Relaxed structures: PtTe2 on BiITe

In the stack, the two sheets are strained by up to about 3% to share a cell.

The stack (Bi7I7Pt9Te25), relaxed in r2SCAN+rVV10:
48
Lattice="11.7044 0 0 -5.8522 10.1363 0 0 0 24.3002" pbc="T T F"
I 5.019 0.967 7.028
I 0.836 2.412 7.032
I 8.359 3.864 7.03
I 4.18 5.306 7.03
I -0.001 6.757 7.022
I -4.183 8.207 7.03
I 3.346 9.654 7.029
Bi 7.519 1.449 9.077
Bi 3.348 2.9 9.078
Bi -0.837 4.349 9.072
Bi 6.688 5.79 9.083
Bi 2.507 7.241 9.076
Bi -1.669 8.685 9.074
Bi 5.853 10.133 9.069
Te 2.513 0.467 10.749
Te 10.032 1.946 10.743
Te 5.855 3.38 10.773
Te 1.684 4.827 10.764
Te -2.508 6.277 10.771
Te 5 7.718 10.759
Te 0.832 9.173 10.772
Te 4.211 4.679 14.45
Te -1.64 8.059 14.449
Te 2.255 1.312 14.477
Te 6.162 1.297 14.451
Te 10.064 1.282 14.481
Te 0.297 4.672 14.461
Te 8.108 4.667 14.452
Te 2.27 8.049 14.452
Te 6.177 8.057 14.467
Pt 0.313 0.169 15.91
Pt 4.211 0.172 15.893
Pt 8.109 0.164 15.897
Pt -1.645 3.544 15.898
Pt 6.159 3.548 15.891
Pt 2.258 3.558 15.899
Pt -3.585 6.924 15.892
Pt 0.311 6.929 15.887
Pt 4.216 6.929 15.893
Te 0.31 2.427 17.334
Te 4.209 2.425 17.33
Te 8.106 2.419 17.332
Te -1.635 5.801 17.329
Te 2.262 5.812 17.331
Te 6.165 5.8 17.33
Te -3.584 9.174 17.332
Te 0.305 9.177 17.33
Te 4.208 9.177 17.335
